Relaxed structures: Rb2LiRhH6

Films of Rb2LiRhH6 with (11-20) faces were cut to different thicknesses. Each has the bulk's composition, and bare surfaces. Indices refer to the conventional cell of the ordered crystal (P-3m1). The in-plane lattice was held at the bulk's, and all atoms relaxed.

Rb2LiRhH6 (P-3m1), relaxed in r2SCAN+D3(BJ) (our DFT code):
{"group": "P-3m1", "cell": {"a": 5.885, "c": 4.844}, "sites": [["H", "6i", 0.1334, 0.2668, 0.2999], ["Li", "1a", 0, 0, 0], ["Rb", "2d", "1/3", "2/3", 0.7507], ["Rh", "1b", 0, 0, 0.5]]}

Rb2LiRhH6 (P-3m1), relaxed in LDA (SIESTA):
{"group": "P-3m1", "cell": {"a": 5.774, "c": 4.831}, "sites": [["H", "6i", 0.1365, 0.273, 0.3013], ["Li", "1a", 0, 0, 0], ["Rb", "2d", "1/3", "2/3", 0.7471], ["Rh", "1b", 0, 0, 0.5]]}

The (11-20) surface of Rb2LiRhH6 (P-3m1), 5.9 Å film, relaxed in HSE06 (our DFT code):
20
Lattice="4.9092 0 0 0 10.3596 0 0 0 18.3098" pbc="T T F"
H 1.555 4.566 6.85
H 3.354 5.793 6.85
Rb 1.188 1.975 7.667
Rb 3.721 8.385 7.667
Li 0 5.18 7.835
H 3.425 3.824 7.978
H 1.484 6.535 7.978
Rh 2.455 5.18 8.061
H 3.482 0.688 9.069
H 1.427 9.671 9.069
H 1.427 4.492 9.24
H 3.482 5.868 9.24
Rh 2.455 0 10.249
H 1.484 1.355 10.332
H 3.425 9.004 10.332
Li 0 0 10.474
Rb 3.721 3.205 10.643
Rb 1.188 7.155 10.643
H 3.354 0.614 11.46
H 1.555 9.746 11.46

The (11-20) surface of Rb2LiRhH6 (P-3m1), 5.9 Å film, relaxed in PBEsol (our DFT code):
20
Lattice="4.8956 0 0 0 10.2402 0 0 0 18.3098" pbc="T T F"
H 1.563 4.511 6.831
H 3.333 5.729 6.831
Rb 1.179 1.942 7.691
Rb 3.717 8.298 7.691
Li 0 5.12 7.826
H 3.413 3.76 7.966
H 1.482 6.48 7.966
Rh 2.448 5.12 8.06
H 3.477 0.692 9.076
H 1.419 9.548 9.076
H 1.419 4.428 9.234
H 3.477 5.812 9.234
Rh 2.448 0 10.25
H 1.482 1.36 10.344
H 3.413 8.88 10.344
Li 0 0 10.484
Rb 3.717 3.178 10.619
Rb 1.179 7.062 10.619
H 3.333 0.609 11.478
H 1.563 9.631 11.478

The (11-20) surface of Rb2LiRhH6 (P-3m1), 5.9 Å film, relaxed in r2SCAN (our DFT code):
20
Lattice="4.8995 0 0 0 10.3338 0 0 0 18.3098" pbc="T T F"
H 1.553 4.551 6.831
H 3.347 5.783 6.831
Rb 1.156 1.96 7.673
Rb 3.743 8.374 7.673
Li 0 5.167 7.815
H 3.418 3.806 7.965
Rh 2.45 5.167 8.046
H 1.481 6.528 7.965
H 3.477 0.692 9.082
H 1.423 9.642 9.082
H 1.423 4.475 9.228
H 3.477 5.859 9.228
Rh 2.45 0 10.264
H 1.481 1.361 10.344
H 3.418 8.973 10.344
Li 0 0 10.495
Rb 3.743 3.207 10.637
Rb 1.156 7.127 10.637
H 3.347 0.616 11.479
H 1.553 9.718 11.479

The (11-20) surface of Rb2LiRhH6 (P-3m1), 5.9 Å film, relaxed in r2SCAN+D3(BJ) (our DFT code):
20
Lattice="4.8462 0 0 0 10.1885 0 0 0 18.3098" pbc="T T F"
H 1.533 4.477 6.809
H 3.314 5.711 6.809
Rb 1.115 1.908 7.674
Rb 3.731 8.28 7.674
Li 0 5.094 7.79
H 3.387 3.731 7.951
Rh 2.423 5.094 8.027
H 1.459 6.458 7.951
H 3.445 0.692 9.1
H 1.401 9.496 9.1
H 1.401 4.402 9.21
H 3.445 5.787 9.21
Rh 2.423 0 10.283
H 1.459 1.363 10.359
H 3.387 8.825 10.359
Li 0 0 10.52
Rb 3.731 3.186 10.636
Rb 1.115 7.003 10.636
H 3.314 0.617 11.501
H 1.533 9.571 11.501

The (11-20) surface of Rb2LiRhH6 (P-3m1), 5.9 Å film, relaxed in LDA (SIESTA):
20
Lattice="4.8306 0 0 0 10.0042 0 0 0 18.3098" pbc="T T F"
H 1.555 4.396 6.818
H 3.276 5.608 6.818
Rb 1.126 1.873 7.721
Rb 3.705 8.131 7.721
Li 0 5.002 7.797
H 3.369 3.635 7.96
H 1.462 6.369 7.96
Rh 2.415 5.002 8.063
H 3.434 0.696 9.065
H 1.397 9.308 9.065
H 1.397 4.306 9.245
H 3.434 5.698 9.245
Rh 2.415 0 10.246
H 1.462 1.367 10.35
H 3.369 8.637 10.35
Li 0 0 10.512
Rb 3.705 3.129 10.589
Rb 1.126 6.875 10.589
H 3.276 0.606 11.492
H 1.555 9.398 11.492

The (11-20) surface of Rb2LiRhH6 (P-3m1), 8.9 Å film, relaxed in HSE06 (our DFT code):
30
Lattice="4.9092 0 0 0 10.3596 0 0 0 21.2659" pbc="T T F"
H 1.563 4.518 6.549
H 3.346 5.842 6.549
Li 0 5.18 7.452
H 3.44 3.825 7.71
H 1.469 6.534 7.71
Rb 1.236 2.018 7.796
Rh 2.455 5.18 7.753
Rb 3.674 8.342 7.796
H 1.439 4.494 8.919
H 3.47 5.866 8.919
H 3.426 0.667 9.446
H 1.483 9.692 9.446
Li 0 0 10.633
Rh 2.455 0 10.633
H 1.487 1.355 10.633
Rb 3.705 3.584 10.633
Rb 1.204 6.776 10.633
H 3.422 9.004 10.633
H 3.426 0.667 11.819
H 1.483 9.692 11.819
H 1.439 4.494 12.346
H 3.47 5.866 12.346
Rb 1.236 2.018 13.47
Rh 2.455 5.18 13.513
Rb 3.674 8.342 13.47
H 3.44 3.825 13.556
H 1.469 6.534 13.556
Li 0 5.18 13.814
H 1.563 4.518 14.717
H 3.346 5.842 14.717

The (11-20) surface of Rb2LiRhH6 (P-3m1), 8.9 Å film, relaxed in PBEsol (our DFT code):
30
Lattice="4.8956 0 0 0 10.2402 0 0 0 21.2659" pbc="T T F"
H 1.57 4.463 6.568
H 3.325 5.777 6.568
Li 0 5.12 7.485
H 3.429 3.762 7.738
H 1.467 6.478 7.738
Rb 1.227 1.986 7.833
Rh 2.448 5.12 7.789
Rb 3.669 8.254 7.833
H 1.431 4.438 8.958
H 3.465 5.802 8.958
H 3.414 0.672 9.444
H 1.481 9.568 9.444
Li 0 0 10.633
Rh 2.448 0 10.633
H 1.487 1.363 10.633
Rb 3.703 3.538 10.633
Rb 1.192 6.702 10.633
H 3.409 8.878 10.633
H 3.414 0.672 11.822
H 1.481 9.568 11.822
H 1.431 4.438 12.308
H 3.465 5.802 12.308
Rb 1.227 1.986 13.433
Rb 3.669 8.254 13.433
H 3.429 3.762 13.528
Rh 2.448 5.12 13.477
H 1.467 6.478 13.528
Li 0 5.12 13.781
H 1.57 4.463 14.698
H 3.325 5.777 14.698

The (11-20) surface of Rb2LiRhH6 (P-3m1), 8.9 Å film, relaxed in r2SCAN (our DFT code):
30
Lattice="4.8995 0 0 0 10.3338 0 0 0 21.2659" pbc="T T F"
H 1.559 4.504 6.552
H 3.341 5.83 6.552
Li 0 5.167 7.46
H 3.432 3.806 7.718
H 1.468 6.527 7.718
Rb 1.202 2.003 7.802
Rh 2.45 5.167 7.759
Rb 3.697 8.331 7.802
H 1.434 4.481 8.93
H 3.465 5.853 8.93
H 3.42 0.671 9.443
H 1.48 9.663 9.443
Li 0 0 10.633
Rh 2.45 0 10.633
H 1.484 1.36 10.633
Rb 3.721 3.568 10.633
Rb 1.179 6.766 10.633
H 3.415 8.973 10.633
H 3.42 0.671 11.823
H 1.48 9.663 11.823
H 1.434 4.481 12.336
H 3.465 5.853 12.336
Rb 1.202 2.003 13.463
H 3.432 3.806 13.548
Rh 2.45 5.167 13.506
H 1.468 6.527 13.548
Rb 3.697 8.331 13.463
Li 0 5.167 13.805
H 1.559 4.504 14.714
H 3.341 5.83 14.714

The (11-20) surface of Rb2LiRhH6 (P-3m1), 8.9 Å film, relaxed in r2SCAN+D3(BJ) (our DFT code):
30
Lattice="4.8462 0 0 0 10.1885 0 0 0 21.2659" pbc="T T F"
H 1.537 4.432 6.559
H 3.309 5.756 6.559
Li 0 5.094 7.473
H 3.398 3.729 7.731
H 1.448 6.459 7.731
Rb 1.146 1.952 7.808
Rh 2.423 5.094 7.77
Rb 3.7 8.236 7.808
H 1.413 4.408 8.943
H 3.433 5.78 8.943
H 3.388 0.672 9.442
H 1.458 9.516 9.442
Li 0 0 10.633
Rh 2.423 0 10.633
H 1.459 1.361 10.633
Rb 3.708 3.514 10.633
Rb 1.139 6.674 10.633
H 3.387 8.828 10.633
H 3.388 0.672 11.824
H 1.458 9.516 11.824
H 1.413 4.408 12.323
H 3.433 5.78 12.323
Rb 1.146 1.952 13.458
H 3.398 3.729 13.535
Rh 2.423 5.094 13.496
H 1.448 6.459 13.535
Rb 3.7 8.236 13.458
Li 0 5.094 13.793
H 1.537 4.432 14.707
H 3.309 5.756 14.707

The (11-20) surface of Rb2LiRhH6 (P-3m1), 8.9 Å film, relaxed in LDA (SIESTA):
30
Lattice="4.8306 0 0 0 10.0042 0 0 0 21.2659" pbc="T T F"
H 1.562 4.348 6.608
H 3.268 5.657 6.608
Li 0 5.002 7.508
H 3.384 3.637 7.79
Rh 2.415 5.002 7.847
H 1.446 6.367 7.79
Rb 1.172 1.919 7.887
Rb 3.659 8.085 7.887
H 1.413 4.32 9.025
H 3.418 5.684 9.025
H 3.371 0.677 9.439
H 1.459 9.327 9.439
Li 0 0 10.633
Rh 2.415 0 10.633
H 1.465 1.368 10.633
Rb 3.701 3.446 10.633
Rb 1.129 6.558 10.633
H 3.366 8.636 10.633
H 3.371 0.677 11.827
H 1.459 9.327 11.827
H 1.413 4.32 12.24
H 3.418 5.684 12.24
Rb 1.172 1.919 13.379
Rh 2.415 5.002 13.419
Rb 3.659 8.085 13.379
H 3.384 3.637 13.476
H 1.446 6.367 13.476
Li 0 5.002 13.758
H 1.562 4.348 14.658
H 3.268 5.657 14.658

The (11-20) surface of Rb2LiRhH6 (P-3m1), 11.8 Å film, relaxed in HSE06 (our DFT code):
40
Lattice="4.9092 0 0 0 10.3596 0 0 0 24.222" pbc="T T F"
H 1.554 4.547 6.646
H 3.355 5.813 6.646
Li 0 5.18 7.609
Rb 1.194 2.021 7.713
Rb 3.715 8.338 7.713
H 3.429 3.82 7.808
H 1.48 6.539 7.808
Rh 2.455 5.18 7.855
H 1.428 4.494 9.021
H 3.481 5.866 9.021
H 3.436 0.676 9.237
H 1.473 9.684 9.237
Li 0 0 10.447
Rh 2.455 0 10.42
H 1.482 1.353 10.457
H 3.427 9.007 10.457
Rb 3.628 3.507 10.701
Rb 1.281 6.852 10.701
H 3.418 0.668 11.595
H 1.491 9.691 11.595
H 1.491 4.511 12.627
H 3.418 5.848 12.627
Rb 1.281 1.672 13.521
Rb 3.628 8.687 13.521
H 3.427 3.827 13.765
Li 0 5.18 13.775
Rh 2.455 5.18 13.802
H 1.482 6.533 13.765
H 1.473 4.504 14.985
H 3.436 5.856 14.985
H 3.481 0.686 15.201
H 1.428 9.673 15.201
Rh 2.455 0 16.367
H 1.48 1.359 16.414
H 3.429 9 16.414
Rb 3.715 3.159 16.509
Rb 1.194 7.201 16.509
Li 0 0 16.613
H 3.355 0.633 17.576
H 1.554 9.727 17.576

The (11-20) surface of Rb2LiRhH6 (P-3m1), 11.8 Å film, relaxed in PBEsol (our DFT code):
40
Lattice="4.8956 0 0 0 10.2402 0 0 0 24.222" pbc="T T F"
H 1.561 4.494 6.684
H 3.335 5.747 6.684
Li 0 5.12 7.661
Rb 1.188 1.991 7.771
Rb 3.708 8.249 7.771
H 3.418 3.757 7.855
Rh 2.448 5.12 7.909
H 1.477 6.483 7.855
H 1.421 4.435 9.075
H 3.475 5.805 9.075
H 3.426 0.682 9.265
H 1.47 9.558 9.265
Rh 2.448 0 10.449
Li 0 0 10.477
H 1.482 1.359 10.49
H 3.414 8.881 10.49
Rb 3.628 3.464 10.72
Rb 1.267 6.776 10.72
H 3.405 0.67 11.631
H 1.491 9.571 11.631
H 1.491 4.45 12.591
H 3.405 5.79 12.591
Rb 1.267 1.656 13.502
Rb 3.628 8.584 13.502
H 3.414 3.761 13.732
Li 0 5.12 13.745
H 1.482 6.479 13.732
Rh 2.448 5.12 13.773
H 1.47 4.438 14.957
H 3.426 5.802 14.957
H 3.475 0.685 15.146
H 1.421 9.555 15.146
Rh 2.448 0 16.313
H 1.477 1.363 16.367
H 3.418 8.877 16.367
Rb 3.708 3.129 16.451
Rb 1.188 7.111 16.451
Li 0 0 16.561
H 3.335 0.626 17.538
H 1.561 9.614 17.538

The (11-20) surface of Rb2LiRhH6 (P-3m1), 11.8 Å film, relaxed in r2SCAN (our DFT code):
40
Lattice="4.8995 0 0 0 10.3338 0 0 0 24.222" pbc="T T F"
H 1.551 4.532 6.655
H 3.349 5.802 6.655
Li 0 5.167 7.619
Rb 1.161 2.007 7.731
Rb 3.739 8.327 7.731
H 3.422 3.802 7.821
H 1.478 6.532 7.821
Rh 2.45 5.167 7.867
H 1.425 4.479 9.038
H 3.475 5.855 9.038
H 3.431 0.681 9.253
H 1.469 9.653 9.253
Rh 2.45 0 10.439
Li 0 0 10.466
H 1.479 1.358 10.475
H 3.421 8.976 10.475
Rb 3.653 3.495 10.708
Rb 1.247 6.839 10.708
H 3.411 0.67 11.618
H 1.489 9.664 11.618
H 1.489 4.497 12.604
H 3.411 5.837 12.604
Rb 1.247 1.672 13.514
Rb 3.653 8.662 13.514
H 3.421 3.809 13.747
H 1.479 6.525 13.747
Li 0 5.167 13.756
Rh 2.45 5.167 13.783
H 1.469 4.486 14.969
H 3.431 5.848 14.969
H 3.475 0.688 15.184
H 1.425 9.646 15.184
Rh 2.45 0 16.355
H 1.478 1.365 16.4
H 3.422 8.969 16.4
Rb 3.739 3.16 16.491
Rb 1.161 7.174 16.491
Li 0 0 16.603
H 3.349 0.635 17.567
H 1.551 9.699 17.567

The (11-20) surface of Rb2LiRhH6 (P-3m1), 11.8 Å film, relaxed in r2SCAN+D3(BJ) (our DFT code):
40
Lattice="4.8462 0 0 0 10.1885 0 0 0 24.222" pbc="T T F"
H 1.529 4.46 6.672
H 3.317 5.728 6.672
Li 0 5.094 7.642
Rb 1.113 1.955 7.752
H 3.389 3.726 7.843
H 1.457 6.463 7.843
Rb 3.734 8.234 7.752
Rh 2.423 5.094 7.887
H 1.403 4.406 9.06
H 3.443 5.783 9.06
H 3.4 0.682 9.277
H 1.446 9.506 9.277
Li 0 0 10.495
Rh 2.423 0 10.463
H 1.456 1.359 10.498
H 3.391 8.83 10.498
Rb 3.649 3.445 10.717
Rb 1.197 6.743 10.717
H 3.379 0.67 11.645
H 1.467 9.519 11.645
H 1.467 4.424 12.577
H 3.379 5.764 12.577
Rb 1.197 1.649 13.505
Rb 3.649 8.54 13.505
H 3.391 3.736 13.724
Li 0 5.094 13.727
H 1.456 6.453 13.724
Rh 2.423 5.094 13.759
H 1.446 4.412 14.945
H 3.4 5.776 14.945
H 3.443 0.688 15.162
H 1.403 9.5 15.162
Rh 2.423 0 16.335
H 1.457 1.368 16.379
H 3.389 8.82 16.379
Rb 3.734 3.14 16.47
Rb 1.113 7.049 16.47
Li 0 0 16.58
H 3.317 0.634 17.55
H 1.529 9.555 17.55

The (11-20) surface of Rb2LiRhH6 (P-3m1), 11.8 Å film, relaxed in LDA (SIESTA):
40
Lattice="4.8306 0 0 0 10.0042 0 0 0 24.222" pbc="T T F"
H 1.552 4.378 6.749
H 3.278 5.626 6.749
Li 0 5.002 7.713
Rb 1.129 1.921 7.862
H 3.373 3.631 7.929
H 1.457 6.373 7.929
Rb 3.701 8.084 7.862
Rh 2.415 5.002 7.992
H 1.4 4.315 9.167
H 3.43 5.69 9.167
H 3.385 0.688 9.308
H 1.446 9.316 9.308
Li 0 0 10.531
Rh 2.415 0 10.497
H 1.459 1.365 10.54
H 3.372 8.639 10.54
Rb 3.632 3.378 10.748
Rb 1.199 6.626 10.748
H 3.36 0.671 11.685
H 1.471 9.333 11.685
H 1.471 4.331 12.537
H 3.36 5.673 12.537
Rb 1.199 1.624 13.474
Rb 3.632 8.381 13.474
H 3.372 3.637 13.682
Li 0 5.002 13.691
Rh 2.415 5.002 13.725
H 1.459 6.367 13.682
H 1.446 4.314 14.914
H 3.385 5.69 14.914
H 3.43 0.687 15.055
H 1.4 9.317 15.055
Rh 2.415 0 16.23
H 1.457 1.371 16.293
H 3.373 8.634 16.293
Rb 3.701 3.081 16.36
Rb 1.129 6.923 16.36
Li 0 0 16.509
H 3.278 0.624 17.473
H 1.552 9.38 17.473
